Relaxed structures from a DFT study of SiH4 adsorbed on α-cristobalite SiO2(101) with 4.9 single silanols per nm²

They can include metastable forms and reference structures, such as a clean host or a free molecule. Learned potentials proposed many of the starting structures, and made any amorphous part.

A slab (H20O64Si33), relaxed in r2SCAN+rVV10 with the first 40 atoms held:
117
Lattice="12.8567 0 0 -2.0524 12.6918 0 0 0 25" pbc="T T F"
H 7.08 2.814 5
H 3.353 5.987 5
H -0.375 9.16 5
H 8.755 12.333 5
H 1.73 0.184 5.474
H 10.859 3.357 5.474
H 7.132 6.53 5.474
H 3.405 9.703 5.474
O 5.86 1.102 6.332
O 2.133 4.275 6.332
O 11.262 7.448 6.332
O 7.535 10.621 6.332
Si 6.589 2.542 6.355
Si 2.862 5.715 6.355
Si -0.866 8.888 6.355
Si 8.264 12.061 6.355
Si 2.254 0.294 6.843
O 9.267 0.518 6.773
Si 11.383 3.467 6.843
O 5.539 3.691 6.773
Si 7.656 6.64 6.843
O 1.812 6.864 6.773
Si 3.929 9.813 6.843
O 10.941 10.037 6.773
O 0 2.816 6.898
O 9.129 5.989 6.898
O 5.402 9.162 6.898
O 1.675 12.335 6.898
Si 5.232 0.017 7.345
O 2.383 1.84 7.29
Si 1.505 3.19 7.345
O 11.512 5.013 7.29
Si 10.634 6.363 7.345
O 7.785 8.186 7.29
Si 6.907 9.536 7.345
O 4.058 11.358 7.29
O 7.806 2.577 7.414
O 4.078 5.75 7.414
O 0.351 8.923 7.414
O 9.48 12.096 7.414
Si 9.106 1.719 7.853
O 10.407 2.675 7.864
Si 5.378 4.891 7.853
O 6.679 5.848 7.863
Si 1.651 8.065 7.853
O 2.953 9.02 7.863
Si 10.781 11.238 7.852
O -0.775 12.195 7.863
O 5.249 0.663 8.821
O 1.522 3.832 8.824
O 10.65 7.006 8.823
O 6.912 10.176 8.826
O 5.191 4.312 9.35
O 8.92 1.145 9.353
O 1.457 7.49 9.351
O 10.595 10.665 9.351
O 0.049 2.189 10.248
O 9.175 5.362 10.241
O 1.732 11.704 10.241
Si 4.568 0.43 10.259
Si 0.842 3.602 10.263
Si 9.97 6.773 10.262
O 5.447 8.537 10.264
Si 6.24 9.949 10.272
O 3.551 1.642 10.583
O -0.169 4.818 10.588
O 8.96 7.989 10.592
O 5.237 11.169 10.61
Si 9.385 1.37 10.889
Si 5.653 4.534 10.887
Si 1.925 7.708 10.888
Si 11.063 10.887 10.887
O 3.391 7.091 11.143
O 10.853 0.759 11.156
O 9.505 2.939 11.248
O 7.124 3.928 11.152
O 5.77 6.103 11.244
O -0.324 10.281 11.15
O 2.047 9.276 11.25
O -1.68 12.455 11.252
O 5.726 0.461 11.387
Si 12.4 1.14 11.384
O 1.999 3.622 11.394
Si 8.67 4.314 11.379
O 11.127 6.792 11.394
Si 4.936 7.477 11.388
O 7.407 9.967 11.393
Si 1.225 10.657 11.38
Si 3.323 2.757 11.739
Si -0.404 5.933 11.742
Si 8.734 9.111 11.74
O 8.324 0.599 11.837
O 4.594 3.753 11.831
O 0.863 6.933 11.834
O 10.005 10.105 11.829
Si 4.998 12.298 11.75
O -0.219 1.813 12.85
O 8.907 4.991 12.843
O 1.464 11.336 12.842
O 5.147 8.128 12.863
H 0.69 1.776 13.179
O 2.972 2.027 13.152
H 9.814 4.948 13.177
O -0.755 5.204 13.156
H 6.05 8.128 13.205
O 8.396 8.397 13.166
H 2.37 11.288 13.179
O 4.627 11.612 13.178
H 3.375 1.17 13.327
H -0.352 4.348 13.334
H 8.797 7.54 13.348
H 5.136 10.853 13.481
H 8.207 11.512 13.771
H 6.508 10.141 14.809
Si 7.667 11.037 15.065
H 8.696 10.281 15.813
H 7.2 12.192 15.865

A slab (H20O64Si33), relaxed in r2SCAN+rVV10 with the first 40 atoms held:
117
Lattice="12.8567 0 0 -2.0524 12.6918 0 0 0 25" pbc="T T F"
H 7.08 2.814 5
H 3.353 5.987 5
H -0.375 9.16 5
H 8.755 12.333 5
H 1.73 0.184 5.474
H 10.859 3.357 5.474
H 7.132 6.53 5.474
H 3.405 9.703 5.474
O 5.86 1.102 6.332
O 2.133 4.275 6.332
O 11.262 7.448 6.332
O 7.535 10.621 6.332
Si 6.589 2.542 6.355
Si 2.862 5.715 6.355
Si -0.866 8.888 6.355
Si 8.264 12.061 6.355
Si 2.254 0.294 6.843
O 9.267 0.518 6.773
Si 11.383 3.467 6.843
O 5.539 3.691 6.773
Si 7.656 6.64 6.843
O 1.812 6.864 6.773
Si 3.929 9.813 6.843
O 10.941 10.037 6.773
O 0 2.816 6.898
O 9.129 5.989 6.898
O 5.402 9.162 6.898
O 1.675 12.335 6.898
Si 5.232 0.017 7.345
O 2.383 1.84 7.29
Si 1.505 3.19 7.345
O 11.512 5.013 7.29
Si 10.634 6.363 7.345
O 7.785 8.186 7.29
Si 6.907 9.536 7.345
O 4.058 11.358 7.29
O 7.806 2.577 7.414
O 4.078 5.75 7.414
O 0.351 8.923 7.414
O 9.48 12.096 7.414
Si 9.106 1.719 7.853
O 10.407 2.675 7.864
Si 5.378 4.891 7.853
O 6.679 5.848 7.864
Si 1.651 8.065 7.851
O 2.953 9.021 7.864
Si 10.78 11.238 7.853
O -0.775 12.194 7.863
O 5.246 0.659 8.824
O 1.519 3.832 8.825
O 10.65 7.006 8.823
O 6.925 10.181 8.822
O 1.458 7.487 9.347
O 8.917 1.146 9.353
O 5.187 4.314 9.35
O 10.59 10.661 9.351
O 0.044 2.191 10.249
O 9.171 5.364 10.243
O 5.449 8.541 10.244
O 1.712 11.717 10.248
Si 4.563 0.434 10.264
Si 0.836 3.603 10.264
Si 9.965 6.776 10.261
Si 6.242 9.954 10.261
O 3.559 1.655 10.589
O -0.173 4.821 10.588
O 8.956 7.994 10.584
O 5.233 11.171 10.585
Si 9.378 1.369 10.891
Si 5.65 4.54 10.887
Si 1.924 7.717 10.882
Si 11.052 10.884 10.889
O 3.395 7.111 11.14
O 10.847 0.762 11.159
O 7.118 3.932 11.153
O 5.77 6.11 11.24
O 2.043 9.286 11.234
O -0.336 10.276 11.153
O -1.687 12.453 11.246
O 9.495 2.938 11.251
O 5.721 0.45 11.395
Si 12.396 1.14 11.386
O 1.993 3.626 11.396
Si 8.665 4.316 11.381
O 11.122 6.795 11.393
Si 4.942 7.487 11.374
O 7.398 9.972 11.394
Si 1.211 10.661 11.381
Si 3.321 2.769 11.744
Si -0.407 5.939 11.74
Si 8.723 9.109 11.74
Si 4.995 12.284 11.742
O 8.315 0.593 11.834
O 4.587 3.77 11.836
O 0.862 6.939 11.826
O 9.991 10.107 11.833
O 8.901 4.994 12.844
O 5.184 8.149 12.846
O 1.452 11.323 12.849
O -0.22 1.808 12.851
H 0.688 1.768 13.183
O 2.972 2.04 13.158
H 9.804 4.939 13.187
O -0.752 5.225 13.16
H 6.094 8.108 13.173
O 8.369 8.377 13.151
H 2.351 11.249 13.196
O 4.648 11.552 13.154
H 3.392 1.194 13.345
H 8.777 7.523 13.329
H 5.068 10.707 13.34
H -0.311 4.396 13.373
H 3.135 5.877 13.792
H 2.431 8.192 14.036
Si 2.717 6.927 14.752
H 1.493 6.48 15.461
H 3.797 7.151 15.745

A slab (H20O64Si33), relaxed in r2SCAN+rVV10 with the first 40 atoms held:
117
Lattice="12.8567 0 0 -2.0524 12.6918 0 0 0 25" pbc="T T F"
H 7.08 2.814 5
H 3.353 5.987 5
H -0.375 9.16 5
H 8.755 12.333 5
H 1.73 0.184 5.474
H 10.859 3.357 5.474
H 7.132 6.53 5.474
H 3.405 9.703 5.474
O 5.86 1.102 6.332
O 2.133 4.275 6.332
O 11.262 7.448 6.332
O 7.535 10.621 6.332
Si 6.589 2.542 6.355
Si 2.862 5.715 6.355
Si -0.866 8.888 6.355
Si 8.264 12.061 6.355
Si 2.254 0.294 6.843
O 9.267 0.518 6.773
Si 11.383 3.467 6.843
O 5.539 3.691 6.773
Si 7.656 6.64 6.843
O 1.812 6.864 6.773
Si 3.929 9.813 6.843
O 10.941 10.037 6.773
O 0 2.816 6.898
O 9.129 5.989 6.898
O 5.402 9.162 6.898
O 1.675 12.335 6.898
Si 5.232 0.017 7.345
O 2.383 1.84 7.29
Si 1.505 3.19 7.345
O 11.512 5.013 7.29
Si 10.634 6.363 7.345
O 7.785 8.186 7.29
Si 6.907 9.536 7.345
O 4.058 11.358 7.29
O 7.806 2.577 7.414
O 4.078 5.75 7.414
O 0.351 8.923 7.414
O 9.48 12.096 7.414
Si 9.106 1.719 7.853
O 10.407 2.675 7.864
Si 5.378 4.892 7.853
O 6.679 5.848 7.863
Si 1.651 8.065 7.852
O 2.953 9.02 7.863
Si 10.78 11.238 7.854
O -0.775 12.193 7.863
O 5.247 0.659 8.824
O 1.521 3.832 8.824
O 10.65 7.006 8.823
O 6.922 10.178 8.825
O 1.457 7.491 9.35
O 8.92 1.146 9.352
O 5.19 4.314 9.35
O 10.591 10.665 9.353
O 0.051 2.185 10.245
O 9.174 5.364 10.243
O 1.722 11.706 10.247
Si 4.566 0.428 10.264
Si 0.841 3.599 10.263
Si 9.969 6.775 10.262
O 5.455 8.537 10.256
Si 6.245 9.951 10.267
O 3.554 1.643 10.592
O -0.173 4.813 10.589
O 8.96 7.992 10.589
O 5.236 11.167 10.594
Si 9.382 1.369 10.89
Si 5.653 4.534 10.888
Si 1.925 7.712 10.885
Si 11.054 10.884 10.892
O 3.397 7.106 11.134
O 10.851 0.761 11.156
O 7.124 3.929 11.151
O 5.771 6.103 11.246
O 2.042 9.279 11.249
O -0.333 10.277 11.153
O 9.502 2.938 11.25
O -1.685 12.452 11.256
O 5.725 0.451 11.394
Si 12.399 1.141 11.385
O 1.999 3.624 11.393
Si 8.67 4.315 11.38
O 11.128 6.793 11.393
Si 4.943 7.48 11.38
O 7.404 9.972 11.396
Si 1.214 10.658 11.384
Si 3.323 2.761 11.744
Si -0.404 5.931 11.741
Si 8.727 9.107 11.744
Si 4.999 12.287 11.744
O 8.32 0.595 11.833
O 4.594 3.756 11.832
O 0.867 6.928 11.829
O 9.996 10.104 11.836
O -0.22 1.819 12.846
O 8.907 4.993 12.843
O 1.451 11.332 12.848
O 5.174 8.135 12.856
H 0.688 1.782 13.179
O 2.971 2.04 13.161
H 9.811 4.945 13.181
O -0.749 5.214 13.161
H 6.083 8.099 13.185
O 8.374 8.379 13.157
H 2.356 11.282 13.187
O 4.65 11.57 13.164
H 3.379 1.187 13.346
H 8.777 7.524 13.337
H -0.337 4.365 13.352
H 5.09 10.739 13.372
H 3.153 5.784 13.744
H 2.422 8.073 14.109
Si 2.753 6.786 14.761
H 1.561 6.286 15.489
H 3.864 6.989 15.72

A slab (H20O64Si33), relaxed in r2SCAN+rVV10 with the first 40 atoms held:
117
Lattice="12.8567 0 0 -2.0524 12.6918 0 0 0 25" pbc="T T F"
H 7.08 2.814 5
H 3.353 5.987 5
H -0.375 9.16 5
H 8.755 12.333 5
H 1.73 0.184 5.474
H 10.859 3.357 5.474
H 7.132 6.53 5.474
H 3.405 9.703 5.474
O 5.86 1.102 6.332
O 2.133 4.275 6.332
O 11.262 7.448 6.332
O 7.535 10.621 6.332
Si 6.589 2.542 6.355
Si 2.862 5.715 6.355
Si -0.866 8.888 6.355
Si 8.264 12.061 6.355
Si 2.254 0.294 6.843
O 9.267 0.518 6.773
Si 11.383 3.467 6.843
O 5.539 3.691 6.773
Si 7.656 6.64 6.843
O 1.812 6.864 6.773
Si 3.929 9.813 6.843
O 10.941 10.037 6.773
O 0 2.816 6.898
O 9.129 5.989 6.898
O 5.402 9.162 6.898
O 1.675 12.335 6.898
Si 5.232 0.017 7.345
O 2.383 1.84 7.29
Si 1.505 3.19 7.345
O 11.512 5.013 7.29
Si 10.634 6.363 7.345
O 7.785 8.186 7.29
Si 6.907 9.536 7.345
O 4.058 11.358 7.29
O 7.806 2.577 7.414
O 4.078 5.75 7.414
O 0.351 8.923 7.414
O 9.48 12.096 7.414
Si 9.105 1.718 7.853
O 10.407 2.674 7.864
Si 5.379 4.892 7.852
O 6.68 5.849 7.863
Si 1.651 8.065 7.853
O 2.953 9.021 7.863
Si 10.78 11.237 7.853
O -0.775 12.194 7.863
O 5.249 0.66 8.823
O 1.509 3.83 8.826
O 10.651 7.009 8.821
O 6.924 10.178 8.823
O 10.592 10.658 9.35
O 8.912 1.144 9.351
O 5.193 4.319 9.351
O 1.466 7.491 9.352
O 9.187 5.358 10.242
O 5.452 8.535 10.247
O 1.72 11.709 10.241
Si 4.568 0.428 10.262
O 0.043 2.192 10.264
Si 0.837 3.603 10.271
Si 9.97 6.776 10.259
Si 6.244 9.948 10.263
O 3.559 1.644 10.591
O -0.165 4.824 10.61
O 8.953 7.988 10.584
O 5.233 11.164 10.588
Si 9.379 1.361 10.888
Si 5.661 4.541 10.887
Si 1.931 7.718 10.889
Si 11.056 10.88 10.887
O 10.845 0.746 11.144
O 7.13 3.935 11.151
O 3.398 7.106 11.156
O 2.051 9.287 11.247
O -0.331 10.274 11.151
O -1.685 12.449 11.244
O 9.502 2.93 11.25
O 5.775 6.109 11.252
O 5.724 0.446 11.394
Si 12.39 1.131 11.388
O 2.005 3.622 11.392
Si 8.679 4.311 11.38
O 11.129 6.807 11.388
Si 4.946 7.487 11.384
O 7.401 9.968 11.394
Si 1.215 10.661 11.379
Si 3.331 2.766 11.739
Si -0.403 5.953 11.75
Si 8.725 9.104 11.739
Si 4.998 12.278 11.742
O 8.317 0.587 11.834
O 4.602 3.76 11.83
O 0.87 6.947 11.836
O 9.996 10.1 11.831
O 8.918 4.989 12.843
O 5.184 8.161 12.849
O 1.452 11.337 12.842
O -0.255 1.782 12.863
H 0.648 1.78 13.206
O 2.993 2.052 13.165
H 9.823 4.94 13.181
O -0.772 5.266 13.178
H 6.092 8.123 13.178
O 8.373 8.374 13.152
H 2.359 11.293 13.177
O 4.647 11.55 13.156
H 3.397 1.198 13.35
H 8.778 7.518 13.329
H 5.049 10.693 13.332
H -0.264 4.505 13.478
H 2.767 5.173 13.77
H 1.1 3.785 14.836
Si 2.258 4.689 15.073
H 3.308 3.94 15.797
H 1.797 5.838 15.886
